Relaxed surfaces of W2N3 (Cm)

Miller indices refer to the conventional cell with roughly a = 5.0 Å, b = 8.6 Å, c = 5.4 Å, beta = 108.3°. A slab's termination, or an adsorbate's site, needn't be the most stable one. Unless it was free, the lattice is the bulk crystal's, which may come from another functional.

A (111) slab with N added as an adsorbate (19 N and 12 W atoms), relaxed in RPBE with the first 17 atoms held:
31
Lattice="5.02 0 0 1.6348 7.7574 0 0 0 22.4855" pbc="T T F"
N 0.291 0.343 6.088
N 5.065 3.737 6.089
W 4.321 1.918 6.498
N 2.518 1.449 6.914
N 2.478 5.302 7.034
W 1.715 3.339 7.191
W 3.142 7.211 7.227
W 4.196 4.439 7.952
N 4.919 6.403 8.025
N 5.047 2.443 8.217
N 2.565 3.609 9.032
N 2.489 7.443 8.998
W 1.619 5.509 9.057
N 4.934 4.643 9.94
N 3.316 0.838 9.993
W 4.148 6.612 10.026
W 4.155 2.677 10.077
W 5 0.018 10.875
N 0.798 1.93 10.95
N 2.463 5.827 10.965
W 2.467 1.05 11.938
N 3.377 2.996 11.883
N 5.038 6.902 11.945
N 0.853 4.017 12.619
W 1.594 5.682 12.74
N 0.761 0.193 12.805
W 4.993 2.092 12.94
N 3.31 1.473 13.831
W 2.313 3.194 13.869
N 2.711 5.116 14.106
N 0.773 2.582 14.677

A (11-2) slab with N added as an adsorbate (19 N and 12 W atoms), relaxed in RPBE with the first 16 atoms held:
31
Lattice="5.02 0 0 -0.8061 8.8793 0 0 0 21.8788" pbc="T T F"
N 1.858 1.355 5.983
N 1.246 4.804 6.294
W 0.851 2.909 6.446
N 3.419 8.773 6.994
W 3.429 1.715 7.161
N 4.196 3.612 7.456
W 0.006 5.282 7.625
N 0.826 7.463 7.826
W 0.839 0.509 7.974
N 1.681 2.464 8.23
N 3.463 6.316 8.635
W 2.56 8.211 8.809
N 4.184 1.276 9.068
N 0.812 5.191 9.428
W 0.045 7.123 9.726
N 1.706 0.137 9.856
W 2.545 1.958 10.117
N 3.339 3.965 10.427
W 2.52 5.844 10.524
N 3.349 7.791 10.752
N 1.019 2.788 11.149
W 0.019 4.613 11.404
N 0.833 6.603 11.639
N 3.476 1.753 11.722
W 2.525 3.574 12.371
W 4.238 7.383 12.4
N 3.384 5.513 12.512
W 4.819 2.159 13.094
N 0.171 0.106 13.268
N 0.796 3.921 13.291
N 3.401 2.753 14.037

A (11-2) slab with N added as an adsorbate (19 N and 12 W atoms), relaxed in RPBE with the first 16 atoms held:
31
Lattice="5.02 0 0 -0.8061 8.8793 0 0 0 21.8788" pbc="T T F"
N 0.964 3.586 5.928
N 0.194 0.09 6.103
W -0.023 2.064 6.57
N 3.429 5.482 6.887
W 4.256 7.361 6.994
W 2.604 3.559 7.081
N 3.34 1.742 7.547
N 0.856 6.594 7.761
W 0.027 4.626 8.039
N 0.93 2.753 8.23
N 3.362 7.78 8.635
W 2.518 5.848 8.903
N 3.333 3.899 9.052
W 2.52 1.954 9.38
N 1.706 0.137 9.523
W 0.045 7.123 9.653
N 0.831 5.174 9.913
N 4.154 1.285 10.321
W 2.532 8.213 10.565
N 3.446 6.329 10.763
N 1.718 2.477 11.155
W 0.786 0.538 11.426
N 0.82 7.486 11.537
W -0.006 5.236 11.718
N 4.237 3.581 11.776
W 3.347 1.722 12.313
N 3.347 8.766 12.366
W 0.67 2.899 13.113
N 1.098 4.827 13.148
N 1.657 1.194 13.252
N 4.138 2.404 13.985

A (111) slab with C added as an adsorbate (1 C, 18 N and 12 W atoms), relaxed in RPBE with the first 17 atoms held:
31
Lattice="5.02 0 0 1.6348 7.7574 0 0 0 22.4855" pbc="T T F"
N 2.908 5.118 5.958
N 3.418 1.545 6.107
W 2.493 3.249 6.32
W 5.037 2.154 7.15
N 5.792 4.058 7.128
N 0.775 0.185 7.168
W 1.638 5.747 7.194
W 2.488 1.017 8.045
N 5.051 6.897 8.048
N 3.301 3.003 8.124
N 0.799 1.93 9.033
N 2.435 5.818 8.998
W 5.019 0.001 9.116
W 4.155 2.677 9.909
N 3.316 0.838 9.992
N 4.934 4.643 10.045
W 4.148 6.612 9.959
N 2.549 3.596 11.019
W 1.614 5.502 10.975
N 2.475 7.434 10.985
N 5.018 2.51 11.828
N 4.928 6.416 11.917
W 4.18 4.483 12.017
W 3.164 7.262 12.757
N 2.418 1.402 12.931
W 1.69 3.368 12.85
N 2.533 5.306 12.943
W 4.225 1.676 13.463
N 0.246 0.195 13.961
N 5.248 4.543 14.066
C 4.704 3.418 14.232

A (111) slab with C added as an adsorbate (1 C, 18 N and 12 W atoms), relaxed in RPBE with the first 17 atoms held:
31
Lattice="5.02 0 0 1.6348 7.7574 0 0 0 22.4855" pbc="T T F"
N 0.291 0.343 6.088
N 5.065 3.737 6.089
W 4.321 1.918 6.498
N 2.518 1.449 6.914
N 2.478 5.302 7.034
W 1.715 3.339 7.191
W 3.142 7.211 7.227
W 4.196 4.439 7.952
N 4.919 6.403 8.025
N 5.047 2.443 8.217
N 2.565 3.609 9.032
N 2.489 7.443 8.998
W 1.619 5.509 9.057
N 4.934 4.643 9.94
N 3.316 0.838 9.993
W 4.148 6.612 10.026
W 4.155 2.677 10.077
W 5.017 0.008 10.883
N 0.835 1.918 10.963
N 2.37 5.814 11.012
W 2.485 1.033 11.943
N 3.326 3.039 11.851
N 5.062 6.926 11.885
W 5.045 2.166 12.846
N 0.74 0.156 12.898
W 1.674 6.013 12.949
W 2.52 3.252 13.586
N 5.567 4.019 13.667
N 3.452 5.167 13.706
C 4.836 5.187 13.735
N 3.348 1.548 13.917

A (11-2) slab with C added as an adsorbate (1 C, 18 N and 12 W atoms), relaxed in RPBE with the first 16 atoms held:
31
Lattice="5.02 0 0 -0.8061 8.8793 0 0 0 21.8788" pbc="T T F"
N 1.858 1.355 5.983
N 1.246 4.804 6.294
W 0.851 2.909 6.446
N 3.419 8.773 6.994
W 3.429 1.715 7.161
N 4.196 3.612 7.456
W 0.006 5.282 7.625
N 0.826 7.463 7.826
W 0.839 0.509 7.974
N 1.681 2.464 8.23
N 3.463 6.316 8.635
W 2.56 8.211 8.809
N 4.184 1.276 9.068
N 0.812 5.191 9.428
W 0.045 7.123 9.726
N 1.706 0.137 9.856
W 2.627 1.925 10.108
N 3.339 3.948 10.382
W 2.523 5.831 10.521
N 3.34 7.777 10.748
N 0.948 2.803 11.303
W 0.023 4.643 11.344
N 0.85 6.586 11.627
N 3.544 1.74 11.732
W 2.614 3.572 12.334
W 4.24 7.341 12.379
N 3.417 5.479 12.538
W 0.09 2.053 13.002
N 0.186 0.09 13.235
N 2.05 2.34 14.085
C 3.302 2.41 14.15

A (11-2) slab with C added as an adsorbate (1 C, 18 N and 12 W atoms), relaxed in RPBE with the first 16 atoms held:
31
Lattice="5.02 0 0 -0.8061 8.8793 0 0 0 21.8788" pbc="T T F"
N 1.858 1.355 5.983
N 1.246 4.804 6.294
W 0.851 2.909 6.446
N 3.419 8.773 6.994
W 3.429 1.715 7.161
N 4.196 3.612 7.456
W 0.006 5.282 7.625
N 0.826 7.463 7.826
W 0.839 0.509 7.974
N 1.681 2.464 8.23
N 3.463 6.316 8.635
W 2.56 8.211 8.809
N 4.184 1.276 9.068
N 0.812 5.191 9.428
W 0.045 7.123 9.726
N 1.706 0.137 9.856
W 2.506 1.997 9.964
N 3.333 3.917 10.37
W 2.536 5.842 10.506
N 3.361 7.784 10.761
N 0.912 2.698 11.189
W 0.038 4.635 11.354
N 0.89 6.606 11.589
N 3.171 1.71 11.955
W 2.595 3.596 12.288
W 4.293 7.309 12.385
N 3.454 5.486 12.485
W -0.108 1.785 12.681
N 1.001 4.537 13.44
N -0.551 8.859 13.351
C 0.31 3.468 13.535

A (11-2) slab with C added as an adsorbate (1 C, 18 N and 12 W atoms), relaxed in RPBE with the first 16 atoms held:
31
Lattice="5.02 0 0 -0.8061 8.8793 0 0 0 21.8788" pbc="T T F"
N 0.964 3.586 5.928
N 0.194 0.09 6.103
W -0.023 2.064 6.57
N 3.429 5.482 6.887
W 4.256 7.361 6.994
W 2.604 3.559 7.081
N 3.34 1.742 7.547
N 0.856 6.594 7.761
W 0.027 4.626 8.039
N 0.93 2.753 8.23
N 3.362 7.78 8.635
W 2.518 5.848 8.903
N 3.333 3.899 9.052
W 2.52 1.954 9.38
N 1.706 0.137 9.523
W 0.045 7.123 9.653
N 0.813 5.162 9.914
N 4.196 1.273 10.265
W 2.541 8.223 10.598
N 3.457 6.326 10.778
N 1.671 2.446 11.209
W 0.801 0.51 11.385
N 0.814 7.485 11.563
W 0.025 5.259 11.707
N 4.255 3.615 11.861
W 3.398 1.776 12.137
N 3.38 8.822 12.4
W 0.98 2.987 13.04
N 1.318 4.844 13.059
C 4.166 2.539 14.206
N 2.937 2.577 14.189

A (010) slab with N beyond the crystal's formula (34 N and 22 W atoms), relaxed in r2SCAN:
56
Lattice="4.9913 0 0 1.6305 10.1411 0 0 0 26.2263" pbc="T T F"
N 1.45 1.286 7.455
N 4.915 6.191 7.52
N 3.208 8.706 7.462
W 1.769 9.969 7.509
W 2.568 0.005 8.734
W 3.943 7.376 8.718
N 4.234 1.174 8.795
W 5.827 5.249 8.796
N 5.748 8.807 8.799
N 2.318 3.738 8.87
N 2.423 6.324 8.903
W 1.033 2.397 9.015
N 4.896 3.775 10.018
N 4.847 6.254 10.244
N 3.35 8.827 10.158
N 1.692 1.167 10.275
W 3.242 4.932 10.292
W 6.591 10.016 10.257
N 4.128 1.188 11.688
W 5.737 4.944 11.656
N 2.395 6.253 11.687
N 5.822 8.775 11.748
W 4.127 9.983 11.669
N 2.457 3.711 11.756
N 1.715 1.148 13.113
W 3.321 2.317 13.113
N 4.871 3.692 13.113
W 3.284 5.05 13.113
N 4.971 6.246 13.113
W 1.584 7.395 13.113
N 3.228 8.75 13.113
W 1.66 10.118 13.113
N 4.128 1.188 14.538
N 2.457 3.711 14.471
N 2.395 6.253 14.539
N 5.822 8.775 14.479
W 5.737 4.944 14.57
W 4.127 9.983 14.557
W 3.242 4.932 15.934
N 1.692 1.167 15.952
N 4.847 6.254 15.982
W 6.591 10.016 15.969
N 3.35 8.827 16.069
N 4.896 3.775 16.209
W 1.033 2.397 17.211
N 2.423 6.324 17.323
N 4.234 1.174 17.431
N 2.318 3.738 17.356
W 5.827 5.249 17.43
N 5.748 8.807 17.427
W 2.568 0.005 17.492
W 3.943 7.376 17.508
N 4.915 6.191 18.706
W 1.769 9.969 18.718
N 1.45 1.286 18.771
N 3.208 8.706 18.765

A (010) slab with N beyond the crystal's formula (16 N and 10 W atoms), relaxed in r2SCAN:
26
Lattice="4.9913 0 0 -1.6804 5.0705 0 0 0 26.1914" pbc="T T F"
N 4.102 1.169 7.571
W 0.123 0.182 8.768
N 1.683 1.218 8.893
W 3.437 2.339 8.939
N -0.196 3.67 8.877
N 2.414 3.81 10.01
N 4.094 1.189 10.276
W 0.742 4.916 10.254
W 3.26 4.921 11.647
N 1.596 1.169 11.673
N -0.036 3.69 11.733
N 4.168 1.14 13.096
W 0.791 2.308 13.096
N 2.382 3.664 13.096
W 0.805 5.029 13.096
N 1.596 1.169 14.518
N -0.036 3.69 14.459
W 3.26 4.921 14.545
N 4.094 1.189 15.916
W 0.742 4.916 15.938
N 2.414 3.81 16.181
N 1.683 1.218 17.298
W 3.437 2.339 17.252
N -0.196 3.67 17.314
W 0.123 0.182 17.423
N 4.102 1.169 18.62

A (010) slab (18 N and 12 W atoms), relaxed in r2SCAN:
30
Lattice="4.9913 0 0 -1.6804 5.0705 0 0 0 26.2263" pbc="T T F"
N 1.48 1.196 7.386
N -0.128 3.623 7.51
W -1.547 4.867 7.5
W 2.528 0.004 8.752
N 4.18 1.166 8.797
W 0.789 2.366 8.836
N 2.413 3.709 8.844
N 1.623 1.194 10.227
N -0.011 3.761 10.178
W 3.267 4.967 10.276
N 4.102 1.227 11.681
W 0.783 4.968 11.661
N 2.489 3.75 11.758
W 0.005 0.025 13.113
N 1.692 1.213 13.113
W 3.295 2.365 13.113
N -0.096 3.734 13.113
N 4.102 1.227 14.545
N 2.489 3.75 14.469
W 0.783 4.968 14.566
W 3.267 4.967 15.95
N 1.623 1.194 15.999
N -0.011 3.761 16.048
N 4.18 1.166 17.43
W 0.789 2.366 17.39
N 2.413 3.709 17.382
W 2.528 0.004 17.474
N -0.128 3.623 18.716
W -1.547 4.867 18.726
N 1.48 1.196 18.841

A (010) slab with N3 beyond the crystal's formula (36 N and 22 W atoms), relaxed in r2SCAN:
58
Lattice="4.9913 0 0 1.6305 10.1411 0 0 0 29.0623" pbc="T T F"
N 1.829 5.114 7.942
N 1.604 1.113 8.93
N 4.845 3.655 8.865
W 3.321 4.99 8.864
N 4.69 6.489 8.927
W 0.731 2.478 9.999
W 0.889 5.145 10.098
W 2.619 0.337 10.244
N 2.418 3.746 10.249
N 2.576 6.284 10.306
N 5.612 8.875 10.289
N 4.174 1.34 10.429
W 4.347 7.492 10.484
N 3.243 8.921 11.406
N 5.056 3.815 11.539
N 1.576 1.214 11.64
W 3.325 4.95 11.694
N 5.035 6.26 11.699
W 6.58 10.036 11.703
N 4.117 1.19 13.118
W 0.847 4.922 13.076
N 2.477 6.265 13.11
W 4.094 10.027 13.079
N 2.537 3.701 13.163
N 5.803 8.798 13.165
N 1.689 1.182 14.531
W 3.284 2.332 14.531
N 4.944 3.695 14.531
W 3.37 5.05 14.531
N 5.06 6.227 14.531
W 1.679 7.399 14.531
N 3.229 8.756 14.531
W 1.644 10.122 14.531
N 4.117 1.19 15.945
N 2.537 3.701 15.899
N 5.803 8.798 15.898
W 0.847 4.922 15.986
N 2.477 6.265 15.952
W 4.094 10.027 15.984
N 1.576 1.214 17.423
W 3.325 4.95 17.369
N 5.035 6.26 17.363
W 6.58 10.036 17.359
N 5.056 3.815 17.523
N 3.243 8.921 17.656
N 4.174 1.34 18.633
W 4.347 7.492 18.579
W 2.619 0.337 18.818
N 2.418 3.746 18.814
N 2.576 6.284 18.756
N 5.612 8.875 18.773
W 0.889 5.145 18.964
W 0.731 2.478 19.064
N 1.604 1.113 20.133
N 4.69 6.489 20.135
N 4.845 3.655 20.197
W 3.321 4.99 20.199
N 1.829 5.114 21.12

A (010) slab with N2 beyond the crystal's formula (20 N and 12 W atoms), relaxed in r2SCAN:
32
Lattice="4.9913 0 0 -1.6804 5.0705 0 0 0 27.6269" pbc="T T F"
N 2.295 1.267 7.23
N -0.062 3.614 7.435
W 3.463 2.476 7.993
W 0.735 4.864 8.531
N 2.357 3.744 8.843
N 4.14 1.189 9.038
N 1.529 1.163 10.212
N -0.083 3.745 10.294
W 3.225 4.925 10.262
W 2.433 0.004 11.646
N 4.128 1.174 11.688
W 0.749 2.339 11.661
N 2.329 3.701 11.68
N -0.068 3.723 13.011
N 1.548 1.195 13.089
W 3.216 4.939 13.12
N 4.043 1.195 14.538
W 0.721 4.939 14.507
N 2.427 3.723 14.616
N 1.632 1.174 15.939
N -0.167 3.701 15.947
W 4.928 0.004 15.981
W 3.245 2.339 15.966
N 2.413 3.745 17.333
N 4.025 1.163 17.415
W 0.729 4.925 17.365
N 1.644 1.189 18.589
N -0.139 3.744 18.784
W 3.231 4.864 19.096
W 0.968 2.476 19.634
N 2.434 3.614 20.192
N -0.201 1.267 20.397

A (13-1) slab (30 N and 20 W atoms), relaxed in r2SCAN with the first 17 atoms held:
50
Lattice="6.0558 0 0 1.9624 7.5994 0 0 0 26.4514" pbc="T T F"
N 1.882 1.054 11.216
N 5.209 6.119 11.213
N 6.607 3.524 11.257
W 2.397 2.939 11.657
N 4.416 2.448 11.994
N 3.111 4.882 11.973
N 7.802 7.498 12.095
W 1.363 0.705 13.189
W 5.932 3.214 13.224
W 4.568 5.729 13.198
N 3.28 0.076 13.62
N 1.882 2.671 13.575
N 6.573 5.206 13.578
W 7.088 7.091 14.02
N 5.84 1.434 14.335
N 3.052 6.6 14.357
N 4.475 4.051 14.457
N 6.644 6.779 7.388
W 0.051 0.055 8.498
W 4.624 2.522 8.602
W 3.255 5.005 8.58
N 6.493 1.968 8.784
N 5.214 4.456 8.776
N 3.906 6.954 8.787
W 5.821 6.368 8.977
N 4.493 0.734 9.59
N 1.755 5.915 9.638
N 3.107 3.326 9.725
W 5.936 1.569 10.836
W 4.709 4.174 10.84
W 3.233 6.68 10.869
W 1.228 2.277 15.562
W 6.05 4.85 15.559
W 4.558 7.359 15.572
N 3.217 1.741 15.993
N 6.551 6.802 15.958
N 1.885 4.19 16.089
W 3.795 3.577 16.458
N 5.774 3.143 16.739
N 4.457 5.577 16.664
N 1.104 0.569 16.764
W 5.8 6.447 17.926
W 2.641 1.381 17.996
W 1.206 3.861 18.018
N 3.178 3.382 18.245
N 4.602 0.743 18.289
W 0.288 0.094 18.452
N 1.566 5.818 18.6
N 4.289 7.196 18.939
N 1.023 2.05 18.96

A (100) slab (30 N and 20 W atoms), relaxed in r2SCAN with the first 17 atoms held:
50
Lattice="5.3417 0 0 0 8.5913 0 0 0 26.4951" pbc="T T F"
N 2.769 4.296 12.018
N 2.751 1.358 12.108
N 2.751 7.233 12.108
W 1.193 0 12.436
N 5.192 1.43 12.846
N 5.192 7.161 12.846
N 5.154 4.296 12.92
W 3.664 2.848 13.244
W 3.664 5.743 13.244
W 3.771 0 13.315
N 1.984 0 14.387
N 1.966 2.938 14.477
N 1.966 5.654 14.477
W 0.408 4.296 14.805
N 4.407 2.866 15.215
N 4.407 5.726 15.215
N 4.369 0 15.289
N 4.217 1.362 7.529
N 4.217 7.229 7.529
W 2.674 0 8.002
N 1.394 1.378 8.143
N 1.192 4.296 8.126
N 1.394 7.213 8.143
W 5.177 2.8 8.494
W 5.177 5.791 8.494
W 5.301 0 8.578
N 3.528 0 9.746
N 3.528 2.935 9.732
N 3.528 5.656 9.732
W 1.978 4.296 9.904
N 0.626 2.87 10.405
N 0.626 5.721 10.405
N 0.573 0 10.552
W 4.442 1.459 10.894
W 4.549 4.296 10.933
W 4.442 7.132 10.894
W 2.899 1.429 15.608
W 2.899 7.162 15.608
W 2.996 4.296 15.674
N 1.225 1.368 16.831
N 1.171 4.296 16.776
N 1.225 7.223 16.831
W 4.992 0 17.413
N 3.625 1.452 17.69
N 3.514 4.296 17.686
N 3.625 7.14 17.69
W 2.155 2.899 17.872
W 2.155 5.692 17.872
W 2.204 0 18.034
N 0.568 0 19.065

A (110) slab (18 N and 12 W atoms), relaxed in r2SCAN with the first 12 atoms held:
30
Lattice="4.968 0 0 -0.8441 5.2746 0 0 0 26.771" pbc="T T F"
W 1.644 4.769 11.103
N 0.846 0.74 11.519
N 2.423 3.174 12.226
W 4.109 4.368 12.501
N 3.295 0.376 12.838
W 1.651 1.472 13.17
N 0.074 2.798 13.538
W 1.663 4.085 13.939
N -0.022 5.255 14.219
N 2.457 2.402 14.878
W 4.151 3.58 15.252
N 2.51 4.826 15.668
N 3.384 1.669 7.442
N 0.053 4.319 8.152
W 2.361 0.464 8.422
N 0.871 1.622 8.792
W 4.274 2.687 8.829
N 2.564 4.095 9.323
W -0.827 5.27 9.817
N 3.327 1.189 10.034
N -0.058 3.61 10.754
N -0.061 1.982 16.369
W 1.654 3.178 16.632
N -0.005 4.435 17.004
W 4.168 0.243 17.367
N 2.568 1.608 17.691
W 4.199 2.871 18.084
N 2.481 4.063 18.472
N 0.104 1.232 19.003
W 1.597 2.378 19.205

A (20-1) slab (60 N and 40 W atoms), relaxed in r2SCAN with the first 40 atoms held:
100
Lattice="6.6953 0 0 2.3666 13.1799 0 0 0 27.1432" pbc="T T F"
W 1.459 1.22 11.315
W 2.642 7.81 11.315
N 3.144 0.766 12.298
N 1.309 2.96 12.298
N 4.328 7.356 12.298
N 2.493 9.55 12.298
N 6.166 5.158 12.381
N 7.35 11.748 12.381
N 0.23 0.192 12.681
N 1.413 6.782 12.681
N 5.021 2.429 12.769
N 3.278 4.513 12.769
N 6.204 9.019 12.769
N 4.462 11.102 12.769
W 4.954 0.43 13.356
W 3.028 2.533 13.369
W 1.299 4.8 13.356
W 6.137 7.02 13.356
W 4.212 9.123 13.369
W 2.482 11.39 13.356
W 5.094 4.261 13.779
W 6.277 10.851 13.779
N 1.923 1.609 14.845
N 6.78 3.807 14.762
N 4.945 6 14.762
N 3.107 8.199 14.845
N 7.963 10.396 14.762
N 6.128 12.59 14.762
N 3.865 3.233 15.145
N 5.048 9.823 15.145
N 5.73 0.963 15.233
N 1.961 5.47 15.233
N 6.914 7.553 15.233
N 3.144 12.06 15.233
W 3.751 1.251 15.82
W 1.894 3.471 15.82
W 6.664 5.574 15.833
W 4.935 7.841 15.82
W 3.077 10.061 15.82
W 7.847 12.164 15.833
N 1.207 6.61 7.232
N 4.222 10.983 7.314
N 1.975 3.64 7.43
N 5.076 7.89 7.489
N 7.954 12.358 7.582
N 5.397 2.853 7.843
N 0.878 0.732 7.983
N 6.901 9.544 8.097
N 3.908 5.096 8.189
W 3.407 3.051 8.41
W 1.958 5.349 8.381
W 6.767 7.586 8.367
W 4.806 9.512 8.362
W 3.095 12.009 8.386
W 5.814 1.059 8.452
W 7.085 11.224 8.893
W 5.51 4.57 8.979
N 7.417 4.356 9.749
N 5.649 6.494 9.738
N 8.642 10.906 9.848
N 6.79 13.159 9.773
N 2.48 2.108 9.895
N 3.705 8.71 9.872
N 5.601 10.355 10.147
N 6.341 1.507 10.345
N 4.425 3.679 10.259
N 2.573 5.974 10.307
N 7.523 8.065 10.301
N 3.764 12.586 10.301
W 4.331 1.723 10.893
W 2.476 3.975 10.907
W 7.284 6.087 10.873
W 5.536 8.344 10.882
W 3.698 10.582 10.876
W 8.454 12.697 10.925
W 0.879 0.721 16.248
W 2.111 7.28 16.307
N 1.826 9.062 17.142
N 2.542 0.277 17.286
N 0.705 2.511 17.303
N 5.522 4.739 17.278
N 6.684 11.216 17.261
N 3.749 6.903 17.397
N 7.485 6.277 17.676
N 3.932 10.598 17.708
N 8.601 12.789 17.696
N 4.448 2.007 17.794
W 2.5 2.215 18.162
W 5.556 6.8 18.205
W 8.492 10.741 18.192
W 0.778 4.268 18.343
W 6.613 13.069 18.268
W 3.495 8.754 18.439
W 4.608 3.868 18.613
W 5.662 10.465 18.739
N 2.649 4.063 19.101
N 5.501 8.507 19.137
N 6.124 3.738 19.658
N 2.337 9.41 19.677
N 5.895 12.018 19.721

A (131) slab (30 N and 20 W atoms), relaxed in r2SCAN with the first 20 atoms held:
50
Lattice="6.6953 0 0 3.0277 7.8137 0 0 0 25.1278" pbc="T T F"
W 1.569 2.369 10.775
N 6.579 1.587 11.524
N 5.354 4.192 11.526
N 4.132 6.718 11.552
W 4.769 0.695 12.184
N 2.798 1.41 12.19
N 1.642 3.919 12.181
W 2.304 5.912 12.206
W 3.635 3.317 12.277
N 7.02 6.56 12.288
W 5.204 5.686 12.853
N 4.74 2.22 13.63
N 3.519 4.903 13.602
N 8.989 7.509 13.604
W 2.912 1.415 14.284
W 1.709 4.011 14.262
N 6.433 4.727 14.268
N 5.278 7.235 14.259
N 0.933 2.063 14.366
W 7.27 6.634 14.355
N 6.419 7.687 7.275
N 7.685 5.23 7.4
N 4.357 5.298 7.855
N 5.376 2.536 8.029
W 6.039 4.411 8.119
W 4.855 7.212 8.139
N 9.485 7.757 8.082
W 7.199 1.846 8.188
W 7.649 6.736 8.415
N 6.058 6.084 9.423
N 1.756 0.858 9.504
N 7.205 3.412 9.483
N 4.72 0.623 10.119
W 5.345 2.587 10.127
W 4.188 5.215 10.087
N 8.928 5.897 10.103
N 3.391 3.255 10.192
W 9.698 7.79 10.208
W 5.792 1.205 15.093
N 2.965 2.983 15.647
N 8.372 5.581 15.704
N 4.058 0.365 15.768
W 5.246 7.287 16.222
N 0.41 0.261 16.297
N 5.942 2.764 16.255
W 6.536 4.67 16.333
W 1.219 2.12 16.403
W 2.902 4.552 16.677
N 4.662 5.373 16.907
N 8.033 3.845 17.625
